Relaxed point defects in Ba3SnP3 (P21/c)

Each is one defect in a periodic cell, named by the atoms that it adds and removes. Nearby atoms may have rearranged, and its site needn't be the most stable one. Unless it was free, the lattice is the bulk crystal's, which may come from another functional.

Ba in place of one P atom (Ba25P23Sn8, charge +2, atomic moments summing to 0.3 μB), relaxed in r2SCAN+rVV10:
56
Lattice="5.2814 0 7.864 0 12.6974 0 -12.356 0 7.869" pbc="T T T"
Ba -3.036 0.85 2.175
Sn 1.75 12.684 2.686
P 0.99 10.26 2.852
P 0.029 1.767 3.221
P -4.365 6.688 3.366
Ba -1.603 8.402 3.689
Ba -1.789 4.31 3.94
P -3.315 10.941 4.249
P 0.874 6.112 4.645
P -4.319 2.388 4.905
Sn -4.996 12.67 4.993
Ba 2.586 8.987 5.268
Ba -0.348 12.074 5.294
Ba -6.183 8.798 5.432
Ba 3.888 5.483 6.229
Ba -7.637 2.613 6.288
Ba 0.924 2.754 6.38
Ba -4.62 5.443 6.386
Sn -0.481 6.714 6.734
Sn -8.803 6.337 6.823
P -9.552 8.763 6.865
P 2.553 12.27 7.041
P -10.678 4.726 7.25
P -5.982 12.108 7.196
Ba -2.824 10.049 7.286
P -1.715 4.525 7.438
Ba -3.424 1.953 7.933
P -9.665 0.434 8.304
P 3.538 8.034 8.302
P -0.722 0.148 8.398
P -5.111 8.054 8.562
P -6.153 3.873 8.822
P 2.524 3.912 8.788
Sn 1.688 6.325 8.863
Sn -6.906 6.278 8.976
Ba 0.853 9.897 9.148
Ba -11.132 7.211 9.344
Ba -8.274 9.97 9.403
Ba -2.171 6.954 9.7
Ba -4.827 11.151 9.893
Ba -7.005 1.118 9.991
Ba -0.607 3.697 10.398
Ba -9.716 3.907 10.358
P -2.203 9.955 10.686
Sn -1.618 12.478 10.686
P -8.172 6.799 11.064
P -3.638 1.28 11.172
Ba -5.235 3.979 11.866
Ba -5.363 8.043 11.943
P -6.863 11.007 12.257
P -2.479 5.652 12.531
P -8.081 2.549 12.679
Sn -8.678 0.081 12.777
Ba -3.7 11.68 13.528
Ba -7.032 10.631 15.565
Ba -7.1 2.134 15.661

Ba in place of one P atom (Ba25P23Sn8, charge -2, atomic moments summing to 0.4 μB), loosely relaxed in r2SCAN+rVV10:
56
Lattice="5.2814 0 7.864 0 12.6974 0 -12.356 0 7.869" pbc="T T T"
Ba -0.048 2.131 0.107
Sn 1.266 0.081 2.833
P 1.182 10.151 2.904
P -4.271 6.993 3.65
Ba -1.664 8.727 3.813
Ba -2.147 4.638 3.997
P 0.82 5.45 4.047
P -3.614 11.133 4.346
Ba -1.819 0.828 4.617
P -4.499 2.471 4.885
Sn -5.459 0.069 5.137
Ba 2.534 8.37 5.123
Ba -6.27 9.009 5.382
Ba 0.687 11.278 5.889
Ba 1.1 2.774 6.291
Ba 3.935 5.379 6.339
Ba -4.872 5.486 6.347
Ba -7.836 2.513 6.532
Sn 0.14 6.199 6.532
Sn -8.853 6.482 6.763
P -0.679 8.615 6.782
P -9.514 8.909 6.881
P -1.725 4.601 7.286
P -10.607 4.731 7.267
P 2.99 12.572 7.445
P -1.062 0.306 7.616
Ba -3.339 10.603 7.618
P -6.057 12.27 7.55
Ba -3.636 2.154 7.995
P 3.466 8.019 8.323
P -5.17 8.022 8.397
P -9.613 0.567 8.667
P -6.249 3.895 8.845
P 2.493 3.844 8.921
Sn -6.94 6.339 8.951
Sn 1.625 6.334 9.055
Ba -11.145 7.23 9.315
Ba -2.154 7.233 9.33
Ba 0.716 9.871 9.385
Ba -8.145 10.305 9.412
Ba 1.344 0.974 9.685
Ba -9.37 3.822 10.247
Ba -6.484 0.9 10.358
Sn -1.754 0.021 10.493
Ba -0.848 3.999 10.505
P -2.503 10.253 10.718
P -7.85 6.725 11.228
P -3.505 1.754 11.289
Ba -5.183 8.546 11.69
Ba -5.28 4.335 11.865
P -2.534 6.023 12.403
P -6.885 11.08 12.419
P -7.968 2.546 12.797
Sn -8.742 0.103 12.856
Ba -3.821 11.862 13.436
Ba -7.035 10.578 15.655

Sn in place of one Ba atom (Ba23P24Sn9, charge +2), loosely relaxed in r2SCAN+rVV10:
56
Lattice="5.2814 0 7.864 0 12.6974 0 -12.356 0 7.869" pbc="T T T"
Ba -2.981 0.908 2.152
Sn 1.779 12.67 2.74
P 1.021 10.278 2.912
P 0.064 1.776 3.113
P -4.537 6.795 3.357
Ba -1.799 8.468 3.824
Ba -1.784 4.31 3.97
P -3.542 11.042 4.39
P 1.032 5.872 4.646
P -4.39 2.474 4.897
Sn -5.221 0.111 5.011
Ba -6.251 9.018 5.299
Ba 2.525 8.933 5.388
Ba -0.534 11.885 5.37
Ba -4.871 5.475 6.302
Ba -7.846 2.624 6.492
Ba 0.935 2.609 6.459
Ba 4.033 5.394 6.504
Sn -0.131 6.441 6.756
Sn -8.868 6.465 6.821
P -0.913 8.837 6.832
P -9.701 8.833 6.921
P 2.3 12.116 7.009
P -6.289 12.289 7.246
P -1.836 4.663 7.318
P -10.593 4.583 7.615
Ba -3.511 10.602 7.737
Ba -3.534 2.099 7.931
Sn -11.935 2.313 7.954
P -9.938 0.589 8.244
P -5.318 8.013 8.397
P 3.562 8.011 8.441
P -0.786 0.378 8.485
P -6.252 3.813 8.932
P 2.404 3.898 8.869
Sn 1.745 6.322 8.995
Sn -6.946 6.219 9.079
Ba 0.71 10.087 9.208
Ba -8.017 10.041 9.264
Ba -2.246 7.198 9.429
Ba -11.002 7.22 9.534
Ba -6.476 0.799 10.268
Ba -0.772 3.72 10.389
Ba -9.489 3.658 10.588
Sn -1.87 12.611 10.668
P -2.652 10.202 10.773
P -3.544 1.715 11.263
P -8.002 6.662 11.258
Ba -5.274 8.404 11.751
Ba -5.306 4.235 11.965
P -7.029 10.953 12.314
P -2.609 5.948 12.484
Sn -8.688 0.033 12.926
P -7.731 2.34 13.204
Ba -4.006 11.836 13.314
Ba -7.115 10.711 15.66

Sn in place of one Ba atom (Ba23P24Sn9, charge -2), loosely relaxed in r2SCAN+rVV10:
56
Lattice="5.2814 0 7.864 0 12.6974 0 -12.356 0 7.869" pbc="T T T"
Ba -0.054 2.099 0.113
Sn 0.778 7.121 1.336
Ba -3.062 0.863 2.4
Sn 1.655 0.008 2.861
P 0.885 10.311 2.982
P -0.058 1.758 3.433
P -4.394 6.809 3.558
P 0.668 6.231 3.81
Ba -1.706 8.467 3.843
Ba -1.831 4.301 3.975
P -3.46 11.066 4.511
P -4.528 2.515 4.95
Sn -5.218 0.085 5.053
Ba 2.417 8.698 5.202
Ba -6.257 8.894 5.396
Ba -0.387 11.769 5.556
Ba -7.778 2.665 6.399
Ba -4.769 5.445 6.396
Ba 3.825 5.417 6.375
Ba 0.945 2.498 6.521
Sn 0.117 6.303 6.607
P -9.381 8.989 6.629
Sn -8.966 6.537 6.863
P -0.722 8.76 6.881
P -1.734 4.646 7.323
P -6.226 12.323 7.266
P 2.663 12.253 7.309
P -10.849 4.946 7.46
Ba -3.507 10.561 7.792
Ba -3.555 2.08 7.967
P -5.178 7.948 8.419
P 3.592 7.885 8.414
P -9.687 0.405 8.486
P -0.784 0.408 8.518
P 2.444 3.82 8.897
P -6.281 3.869 8.883
Sn -6.998 6.283 9.037
Sn 1.662 6.258 9.1
Ba 0.794 10.075 9.302
Ba -2.041 7.179 9.44
Ba -8.427 9.681 9.488
Ba -6.791 0.847 10.169
Ba -0.784 3.784 10.394
Ba -9.686 4.063 10.394
P -2.427 10.164 10.747
Sn -1.84 12.624 10.72
P -3.637 1.642 11.239
P -7.754 6.69 11.405
Ba -5.196 8.552 11.626
Ba -5.402 4.28 11.932
P -7.024 11.034 12.293
P -2.548 5.798 12.592
P -8.124 2.539 12.811
Sn -8.766 0.066 12.919
Ba -3.892 11.852 13.438
Ba -6.95 10.406 15.618

Sn in place of one Ba atom (Ba23P24Sn9, charge -4), relaxed in r2SCAN+rVV10:
56
Lattice="5.2814 0 7.864 0 12.6974 0 -12.356 0 7.869" pbc="T T T"
Ba -0.02 1.969 0.085
Sn 0.627 7.433 1.571
Ba -3.061 0.943 2.376
P 0.953 9.967 2.788
Sn 1.587 12.591 2.842
P -0.082 1.793 3.397
P -4.415 6.805 3.6
P 0.488 6.234 3.868
Ba -1.787 8.518 3.907
Ba -1.924 4.31 3.994
P -3.423 11.139 4.521
P -4.567 2.531 4.919
Sn -5.228 0.097 5.042
Ba 2.42 8.509 5.167
Ba -6.302 8.849 5.406
Ba -0.245 11.744 5.474
Ba -7.783 2.607 6.374
Ba 1.07 2.634 6.394
Ba -4.808 5.441 6.406
Sn 0.085 6.312 6.583
P -9.462 8.896 6.682
Ba 4.389 5.52 6.767
Sn -9.056 6.411 6.887
P -0.717 8.784 6.912
P -10.409 4.306 7.228
P -1.768 4.661 7.308
P -6.231 12.291 7.26
P 2.704 12.347 7.294
Ba -3.473 10.59 7.778
Ba -3.54 2.067 7.914
P -0.772 0.399 8.435
P -5.185 7.967 8.423
P -9.702 0.229 8.465
P 3.409 8.059 8.464
P -6.248 3.867 8.82
P 2.481 3.896 8.878
Sn -7.014 6.284 9.07
Sn 1.606 6.299 9.085
Ba 0.823 10.146 9.286
Ba -2.021 7.223 9.434
Ba -8.342 9.799 9.444
Ba -6.89 0.924 10.143
Ba -0.783 3.859 10.385
Ba -9.785 4.253 10.421
Sn -1.802 12.634 10.665
P -2.406 10.18 10.754
P -3.62 1.613 11.167
P -7.713 6.675 11.499
Ba -5.156 8.51 11.63
Ba -5.368 4.231 11.855
P -6.939 11.082 12.274
P -2.582 5.91 12.539
P -8.141 2.703 12.832
Sn -8.731 0.157 12.876
Ba -3.901 11.808 13.375
Ba -6.99 10.425 15.528

Sn in place of one Ba atom (Ba23P24Sn9, charge -1, atomic moments summing to 0.5 μB), loosely relaxed in r2SCAN+rVV10:
56
Lattice="5.2814 0 7.864 0 12.6974 0 -12.356 0 7.869" pbc="T T T"
Ba -0.032 2.109 0.098
Sn 0.845 7.032 1.398
Ba -3.053 0.843 2.38
Sn 1.659 12.687 2.869
P 0.891 10.287 3.017
P -4.479 6.807 3.348
P -0.06 1.745 3.417
Ba -1.693 8.44 3.849
Ba -1.777 4.274 3.968
P 0.792 6.187 4.141
P -3.479 11.034 4.508
P -4.482 2.52 4.934
Sn -5.211 0.094 5.038
Ba 2.498 8.847 5.3
Ba -6.294 8.939 5.399
Ba -0.435 11.79 5.548
Ba 3.828 5.424 6.289
Ba -4.791 5.47 6.312
Ba -7.771 2.66 6.404
Ba 0.969 2.484 6.494
Sn 0.016 6.387 6.648
P -9.462 8.959 6.674
Sn -8.959 6.522 6.867
P -0.785 8.8 6.916
P -6.251 12.34 7.24
P -1.741 4.664 7.316
P 2.618 12.191 7.277
P -10.847 4.923 7.455
Ba -12.221 10.449 7.806
Ba -3.54 10.59 7.804
Ba -3.577 2.093 7.962
P 3.729 7.839 8.434
P -5.2 7.97 8.389
P -9.681 0.386 8.498
P -0.797 0.434 8.523
P 2.478 3.798 8.872
P -6.245 3.878 8.859
Sn 1.783 6.222 9
Sn -6.982 6.282 9.015
Ba 0.726 10.103 9.34
Ba -2.137 7.178 9.454
Ba -8.394 9.695 9.482
Ba -6.779 0.843 10.174
Ba -0.79 3.73 10.378
Ba -9.654 4.041 10.396
Sn -1.854 12.64 10.723
P -2.473 10.186 10.763
P -3.642 1.654 11.25
P -7.762 6.693 11.364
Ba -5.213 8.541 11.641
Ba -5.388 4.281 11.916
P -7.031 11.025 12.309
P -2.548 5.827 12.58
P -8.116 2.524 12.806
Sn -8.767 0.06 12.92
Ba -3.935 11.851 13.425

Sn in place of one Ba atom (Ba23P24Sn9, charge -3, atomic moments summing to 0.5 μB), loosely relaxed in r2SCAN+rVV10:
56
Lattice="5.2814 0 7.864 0 12.6974 0 -12.356 0 7.869" pbc="T T T"
Ba -0.022 1.999 0.068
Sn 0.691 7.478 1.58
Ba -3.08 0.916 2.372
Sn 1.628 12.627 2.836
P 0.943 10.092 2.888
P -0.075 1.74 3.39
P -4.412 6.786 3.587
P 0.513 6.27 3.84
Ba -1.797 8.506 3.918
Ba -1.889 4.295 3.986
P -3.431 11.127 4.52
P -4.551 2.529 4.924
Sn -5.228 0.1 5.042
Ba 2.427 8.564 5.194
Ba -6.299 8.856 5.399
Ba -0.286 11.746 5.512
Ba -7.811 2.635 6.378
Ba 1.035 2.597 6.434
Ba -4.792 5.441 6.405
Sn 0.116 6.309 6.591
Ba 4.279 5.488 6.677
P -9.463 8.911 6.666
Sn -9.047 6.435 6.875
P -0.714 8.772 6.911
P -10.471 4.388 7.241
P -6.244 12.291 7.248
P -1.74 4.659 7.307
P 2.685 12.331 7.288
Ba -3.488 10.576 7.779
Ba -3.533 2.076 7.922
P -5.203 7.963 8.423
P -9.702 0.231 8.459
P -0.768 0.402 8.455
P 3.474 8.04 8.461
P -6.259 3.87 8.823
P 2.495 3.877 8.877
Sn -7.02 6.28 9.056
Sn 1.643 6.293 9.095
Ba 0.815 10.117 9.295
Ba -2.026 7.202 9.433
Ba -8.344 9.766 9.434
Ba -6.847 0.909 10.135
Ba -0.781 3.842 10.387
Ba -9.767 4.251 10.402
P -2.414 10.173 10.746
Sn -1.81 12.629 10.672
P -3.624 1.615 11.178
P -7.723 6.679 11.478
Ba -5.169 8.523 11.626
Ba -5.357 4.241 11.852
P -6.974 11.076 12.276
P -2.568 5.9 12.548
P -8.165 2.624 12.774
Sn -8.745 0.116 12.886
Ba -3.885 11.808 13.375
Ba -6.969 10.461 15.561

Sn in place of one Ba atom (Ba23P24Sn9, charge -5, atomic moments summing to 0.5 μB), loosely relaxed in r2SCAN+rVV10:
56
Lattice="5.2814 0 7.864 0 12.6974 0 -12.356 0 7.869" pbc="T T T"
Ba -0.044 1.979 0.083
Sn 0.662 7.409 1.588
Ba -3.048 0.948 2.373
P 0.964 9.929 2.753
Sn 1.529 12.597 2.825
P -0.074 1.855 3.408
P -4.411 6.807 3.614
P 0.479 6.222 3.895
Ba -1.777 8.512 3.904
Ba -1.94 4.318 4.004
P -3.401 11.15 4.506
P -4.571 2.537 4.922
Sn -5.221 0.097 5.031
Ba 2.431 8.493 5.158
Ba -6.334 8.817 5.421
Ba -0.216 11.734 5.458
Ba -7.785 2.614 6.393
Ba 1.066 2.644 6.39
Ba -4.833 5.453 6.419
Sn 0.085 6.323 6.591
P -9.488 8.936 6.648
Ba 4.427 5.508 6.809
Sn -9.055 6.41 6.869
P -0.714 8.796 6.906
P -10.396 4.257 7.227
P -6.218 12.286 7.248
P -1.774 4.671 7.312
P 2.704 12.345 7.299
Ba -3.46 10.575 7.764
Ba -3.542 2.068 7.92
P -0.752 0.407 8.431
P -5.17 7.97 8.415
P -9.718 0.209 8.463
P 3.417 8.071 8.473
P -6.221 3.847 8.83
P 2.468 3.897 8.89
Sn -7.018 6.283 9.123
Sn 1.612 6.312 9.092
Ba 0.84 10.143 9.27
Ba -2.03 7.22 9.434
Ba -8.361 9.741 9.429
Ba -6.911 0.924 10.125
Ba -0.799 3.866 10.386
Ba -9.759 4.292 10.42
P -2.392 10.179 10.748
Sn -1.797 12.632 10.654
P -3.604 1.615 11.17
P -7.676 6.681 11.607
Ba -5.152 8.517 11.625
Ba -5.37 4.209 11.872
P -6.958 11.104 12.253
P -2.624 5.902 12.468
P -8.177 2.697 12.825
Sn -8.766 0.157 12.863
Ba -3.902 11.833 13.377
Ba -6.976 10.432 15.506

Sn in place of one P atom (Ba24P23Sn9, charge +1), relaxed in r2SCAN+rVV10:
56
Lattice="5.2814 0 7.864 0 12.6974 0 -12.356 0 7.869" pbc="T T T"
Ba -3.059 0.814 2.422
Sn 1.823 12.498 2.851
P 0.873 10.159 2.957
P 0.086 1.62 3.259
P -4.49 6.737 3.293
Ba -1.8 8.469 3.89
Ba -1.717 4.209 3.992
P 0.932 5.98 4.565
P -3.65 11.075 4.66
P -4.5 2.48 4.976
Sn -5.418 0.128 5.116
Ba 2.523 8.965 5.347
Ba -6.364 8.914 5.39
Ba -0.429 11.833 5.533
Ba -7.734 2.902 6.28
Ba -4.749 5.536 6.29
Ba 3.914 5.498 6.257
Ba 1.026 2.592 6.414
Sn -8.933 6.441 6.798
Sn -0.083 6.451 6.781
P -9.687 8.838 6.884
P -0.89 8.861 6.911
P -10.698 4.706 7.308
P -1.781 4.654 7.313
P 2.536 12.286 7.261
P -6.692 12.212 7.389
Ba 5.202 2.123 7.885
Ba -3.599 10.624 7.858
Ba -3.48 2.15 7.955
Sn -9.291 0.594 8.243
P -5.241 8.023 8.407
P 3.543 8.035 8.401
P -0.71 0.421 8.558
P -6.135 3.876 8.833
P 2.564 3.834 8.854
Sn -6.966 6.24 8.933
Sn 1.838 6.268 8.955
Ba -8.042 9.865 9.346
Ba 0.739 10.062 9.313
Ba -11.115 7.195 9.444
Ba -2.208 7.189 9.454
Ba -0.699 3.747 10.345
Ba -9.542 3.816 10.321
Ba -6.5 0.921 10.38
Sn -1.863 12.625 10.685
P -2.536 10.17 10.765
P -8.023 6.748 11.141
P -3.54 1.729 11.219
Ba -5.279 8.359 11.749
Ba -5.341 4.294 11.872
P -7.071 10.951 12.319
P -2.575 5.952 12.456
P -8.073 2.494 12.776
Sn -8.748 0.045 12.935
Ba -4.072 11.722 13.117
Ba -7.059 10.577 15.649

Sn in place of one P atom (Ba24P23Sn9, charge +3), loosely relaxed in r2SCAN+rVV10:
56
Lattice="5.2814 0 7.864 0 12.6974 0 -12.356 0 7.869" pbc="T T T"
Ba -3.063 0.809 2.418
Sn 1.817 12.483 2.812
P 0.873 10.168 2.969
P 0.136 1.611 3.279
P -4.5 6.739 3.296
Ba -1.823 8.477 3.902
Ba -1.72 4.214 4.004
P 0.959 5.948 4.584
P -3.673 11.073 4.654
P -4.5 2.482 4.967
Sn -5.419 0.137 5.111
Ba -6.375 8.931 5.392
Ba 2.483 8.98 5.384
Ba -0.471 11.852 5.526
Ba -7.73 2.906 6.245
Ba -4.746 5.546 6.284
Ba 3.932 5.527 6.271
Ba 1.032 2.621 6.417
Sn -8.987 6.435 6.754
Sn -0.093 6.449 6.765
P -9.698 8.829 6.899
P -0.876 8.851 6.908
P 2.533 12.304 7.246
P -10.668 4.662 7.309
P -1.779 4.661 7.318
P -6.736 12.19 7.364
Ba -3.46 2.135 7.936
Ba 5.203 2.106 7.898
Ba -3.62 10.631 7.853
Sn -9.246 0.598 8.252
P -5.268 8.025 8.398
P 3.543 8.05 8.429
P -0.701 0.421 8.544
P -6.16 3.879 8.815
P 2.595 3.848 8.856
Sn -6.937 6.24 8.973
Sn 1.856 6.271 8.983
Ba 0.721 10.066 9.329
Ba -2.214 7.179 9.449
Ba -8.052 9.863 9.357
Ba -11.109 7.168 9.471
Ba -0.689 3.739 10.328
Ba -9.527 3.793 10.343
Ba -6.463 0.894 10.365
Sn -1.865 12.627 10.661
P -2.571 10.182 10.764
P -8.013 6.739 11.146
P -3.524 1.746 11.197
Ba -5.272 8.374 11.727
Ba -5.341 4.28 11.863
P -7.099 10.928 12.334
P -2.601 5.969 12.447
P -8.013 2.477 12.773
Sn -8.701 0.058 12.968
Ba -4.085 11.753 13.108
Ba -7.077 10.581 15.659

Sn in place of one P atom (Ba24P23Sn9, charge -1), loosely relaxed in r2SCAN+rVV10:
56
Lattice="5.2814 0 7.864 0 12.6974 0 -12.356 0 7.869" pbc="T T T"
Ba -0.087 2.118 0.102
Ba -3.097 0.867 2.394
Sn 1.605 12.605 2.879
P 0.887 10.154 3.016
P -4.546 6.806 3.275
P -0.139 1.679 3.484
Ba -1.76 8.433 3.89
Ba -1.76 4.264 4.005
P -3.461 11.011 4.474
P 0.98 5.952 4.591
P -4.491 2.541 4.913
Sn -5.183 0.091 5.058
Ba -6.297 8.978 5.337
Ba 2.578 8.983 5.363
Ba -0.421 11.806 5.546
Ba -4.827 5.507 6.271
Ba 3.923 5.476 6.281
Ba 0.991 2.568 6.442
Ba -7.776 2.719 6.397
Sn -8.921 6.446 6.794
Sn -0.081 6.441 6.785
P -0.864 8.845 6.915
P -9.643 8.855 6.873
P -6.397 12.351 7.198
P -10.692 4.731 7.342
P -1.831 4.693 7.323
P 2.6 12.279 7.309
Ba -12.266 10.626 7.826
Ba -3.54 10.652 7.784
Ba -3.548 2.117 7.921
Sn -9.428 0.42 8.429
P -5.24 8.047 8.38
P 3.578 8.024 8.407
P -0.801 0.437 8.488
P -6.163 3.888 8.86
P 2.527 3.875 8.862
Sn -6.969 6.266 8.946
Sn 1.822 6.301 8.958
Ba -8.005 10.02 9.273
Ba 0.783 10.098 9.281
Ba -2.227 7.233 9.438
Ba -11.045 7.242 9.473
Ba -6.544 0.879 10.316
Ba -0.774 3.772 10.348
Ba -9.601 3.731 10.356
Sn -1.789 12.647 10.707
P -2.572 10.213 10.762
P -3.517 1.725 11.228
P -8.012 6.743 11.16
Ba -5.279 8.413 11.745
Ba -5.329 4.259 11.901
P -7.067 10.989 12.334
P -2.576 5.963 12.453
P -8.045 2.485 12.808
Sn -8.818 0.052 12.914
Ba -3.995 11.8 13.24

Sn in place of one P atom (Ba24P23Sn9, charge +2, atomic moments summing to 0.5 μB), loosely relaxed in r2SCAN+rVV10:
56
Lattice="5.2814 0 7.864 0 12.6974 0 -12.356 0 7.869" pbc="T T T"
Ba -3.058 0.81 2.423
Sn 1.822 12.493 2.834
P 0.873 10.167 2.964
P 0.111 1.617 3.271
P -4.496 6.74 3.293
Ba -1.808 8.472 3.895
Ba -1.719 4.213 4.001
P 0.942 5.969 4.57
P -3.662 11.073 4.657
P -4.499 2.48 4.973
Sn -5.417 0.131 5.115
Ba -6.367 8.925 5.389
Ba 2.497 8.971 5.368
Ba -0.453 11.842 5.533
Ba -7.73 2.895 6.259
Ba -4.745 5.541 6.286
Ba 3.918 5.514 6.262
Ba 1.027 2.609 6.419
Sn -8.959 6.435 6.777
Sn -0.086 6.451 6.772
P -9.687 8.832 6.891
P -0.885 8.858 6.91
P -10.685 4.683 7.308
P -1.778 4.657 7.315
P 2.535 12.294 7.253
P -6.715 12.205 7.379
Ba -3.467 2.141 7.944
Ba 5.203 2.11 7.891
Ba -3.612 10.627 7.853
Sn -9.268 0.594 8.248
P -5.256 8.023 8.402
P 3.545 8.041 8.412
P -0.704 0.421 8.552
P -6.153 3.877 8.823
P 2.584 3.841 8.856
Sn -6.953 6.241 8.955
Sn 1.847 6.269 8.967
Ba 0.732 10.063 9.323
Ba -8.047 9.869 9.351
Ba -11.113 7.185 9.455
Ba -2.21 7.183 9.451
Ba -0.69 3.738 10.334
Ba -9.535 3.801 10.333
Ba -6.485 0.911 10.373
Sn -1.864 12.627 10.673
P -2.555 10.177 10.763
P -8.022 6.745 11.143
P -3.535 1.739 11.205
Ba -5.275 8.364 11.735
Ba -5.344 4.29 11.866
P -7.081 10.938 12.328
P -2.586 5.958 12.454
P -8.046 2.487 12.777
Sn -8.723 0.05 12.951
Ba -4.074 11.737 13.113
Ba -7.066 10.58 15.656

P in place of one Ba atom (Ba23P25Sn8, charge +1), loosely relaxed in r2SCAN+rVV10:
56
Lattice="5.2814 0 7.864 0 12.6974 0 -12.356 0 7.869" pbc="T T T"
P 0.517 8.073 1.268
Ba -3.131 0.896 2.313
P 0.975 9.875 2.684
Sn 1.633 12.556 2.689
P -0.068 1.609 3.305
P -4.431 6.721 3.375
Ba -1.606 8.271 3.932
Ba -1.74 4.226 4.073
P -3.373 11.018 4.426
P 1.023 5.883 4.78
Sn -5.137 0.067 5.014
P -4.422 2.501 4.965
Ba 2.664 8.716 5.099
Ba -5.969 9.057 5.286
Ba -0.363 11.81 5.475
Ba -7.739 2.531 6.43
Ba 1.092 2.758 6.381
Ba -4.815 5.536 6.381
Ba 4.412 5.597 6.584
Sn -0.043 6.497 6.892
P -0.941 8.838 6.959
Sn -9.079 6.248 7.074
P -6.388 12.125 7.075
P 2.478 12.352 7.128
P -10.706 8.272 7.228
P -10.424 4.189 7.279
P -1.761 4.74 7.478
Ba 5.239 2.027 7.887
Ba -3.493 10.672 7.875
Ba -3.447 2.144 7.955
P -9.68 0.138 8.344
P -0.752 0.378 8.439
P 3.643 8.202 8.408
P -5.31 8.072 8.454
P -6.173 3.896 8.792
P 2.693 3.921 8.879
Sn 1.903 6.282 9.04
Sn -6.95 6.271 9.099
Ba -8.237 9.785 9.088
Ba 0.822 10.085 9.23
Ba -2.262 7.242 9.563
Ba -6.79 0.89 10.05
Ba -0.746 3.777 10.457
Ba -9.739 4.292 10.453
Sn -1.742 12.64 10.674
P -2.525 10.226 10.88
P -3.541 1.666 11.19
P -7.669 6.632 11.447
Ba -5.187 8.495 11.828
Ba -5.294 4.207 11.854
P -7.1 10.988 12.127
P -8.153 2.465 12.628
P -2.662 6.234 12.687
Sn -8.798 0.038 12.804
Ba -4.07 11.942 13.16
Ba -7.108 10.861 15.488

P in place of one Ba atom (Ba23P25Sn8, charge -1), relaxed in r2SCAN+rVV10:
56
Lattice="5.2814 0 7.864 0 12.6974 0 -12.356 0 7.869" pbc="T T T"
Ba -0.047 2.257 0.135
P 0.333 5.784 1.051
Ba -3.064 0.857 2.341
Sn 1.681 12.688 2.872
P 1 10.255 3.043
P -4.405 6.945 3.268
P -0.103 1.692 3.401
Ba -1.458 8.354 3.815
Ba -1.681 4.34 3.85
P -3.449 11.033 4.512
P 0.947 6.05 4.64
P -4.454 2.572 4.901
Sn -5.166 0.135 5.013
Ba 2.586 8.878 5.368
Ba -6.273 9.036 5.407
Ba -0.413 11.78 5.545
Ba 3.756 5.318 6.171
Ba -4.796 5.543 6.238
Ba -7.733 2.688 6.339
Ba 0.916 2.505 6.418
P -9.401 9.06 6.712
Sn -0.056 6.445 6.84
Sn -8.915 6.64 6.855
P -0.817 8.858 6.944
P -10.841 5.026 7.23
P -6.246 12.394 7.206
P -1.819 4.703 7.316
P 2.641 12.051 7.288
Ba -3.526 10.663 7.821
Ba -3.599 2.127 7.926
Ba -12.129 10.405 7.866
P -5.193 8.026 8.405
P -9.716 0.437 8.483
P -0.842 0.461 8.481
P 4.185 7.415 8.488
P -6.274 3.921 8.802
P 2.3 3.752 8.865
Sn 1.873 6.229 8.969
Sn -6.966 6.33 8.999
Ba 0.604 10.181 9.405
Ba -2.168 7.241 9.499
Ba -8.278 9.79 9.48
Ba -6.832 0.902 10.144
Ba -0.741 3.769 10.334
Ba -9.692 4.227 10.356
Sn -1.851 0.002 10.712
P -2.502 10.248 10.791
P -3.649 1.707 11.21
P -7.773 6.759 11.328
Ba -5.179 8.531 11.708
Ba -5.394 4.315 11.832
P -6.998 11.042 12.319
P -2.56 5.897 12.542
P -8.117 2.496 12.785
Sn -8.753 0.04 12.948
Ba -3.981 11.934 13.404

P in place of one Ba atom (Ba23P25Sn8, charge -3), relaxed in r2SCAN+rVV10:
56
Lattice="5.2814 0 7.864 0 12.6974 0 -12.356 0 7.869" pbc="T T T"
Ba -3.065 0.866 2.174
Sn 1.709 12.533 2.778
P 1.004 10.127 2.961
P -0.063 1.543 3.134
P -4.62 7.179 3.287
Ba -1.687 8.5 3.969
Ba -1.423 3.888 4.45
P -3.359 11.134 4.498
P 0.799 6.156 4.553
P -4.564 2.574 4.819
Sn -5.169 0.118 4.947
Ba 2.601 8.944 5.383
Ba -6.299 9.104 5.36
Ba -0.243 12.133 5.606
Ba -5.014 5.531 6.062
Ba -7.787 2.609 6.23
Ba 3.496 5.177 6.198
Sn -8.971 6.406 6.766
Sn -0.135 6.415 6.862
P -9.731 8.818 6.905
P -0.824 8.862 7
P -6.278 12.265 7.112
P 2.617 11.937 7.165
P -10.721 4.657 7.261
P -2.129 4.915 7.398
P 2.031 2.911 7.698
Ba 5.207 2.113 7.793
Ba -12.264 10.6 7.832
Ba -3.447 10.641 7.785
Ba -3.641 2.178 7.92
P -5.337 8.028 8.385
P 3.532 8.134 8.407
P -9.595 0.357 8.452
P -0.982 0.354 8.501
P -6.353 3.806 8.757
Sn -7.047 6.232 8.908
Sn 1.854 6.445 9.097
P 2.928 4.125 9.265
Ba -8.115 9.97 9.296
Ba 0.808 10.118 9.324
Ba -11.213 7.07 9.4
Ba -2.292 7.266 9.529
Ba -0.316 3.598 9.698
Ba -6.6 0.705 10.117
Ba -9.621 3.555 10.279
Sn -1.919 12.604 10.729
P -2.772 10.213 10.873
P -8.139 6.652 11.111
P -3.685 1.637 11.206
Ba -5.385 4.27 11.803
Ba -5.383 8.364 11.763
P -7.073 10.959 12.293
P -2.679 5.994 12.417
P -7.768 2.357 12.572
Sn -8.789 0.07 12.88
Ba -4.108 11.836 13.352
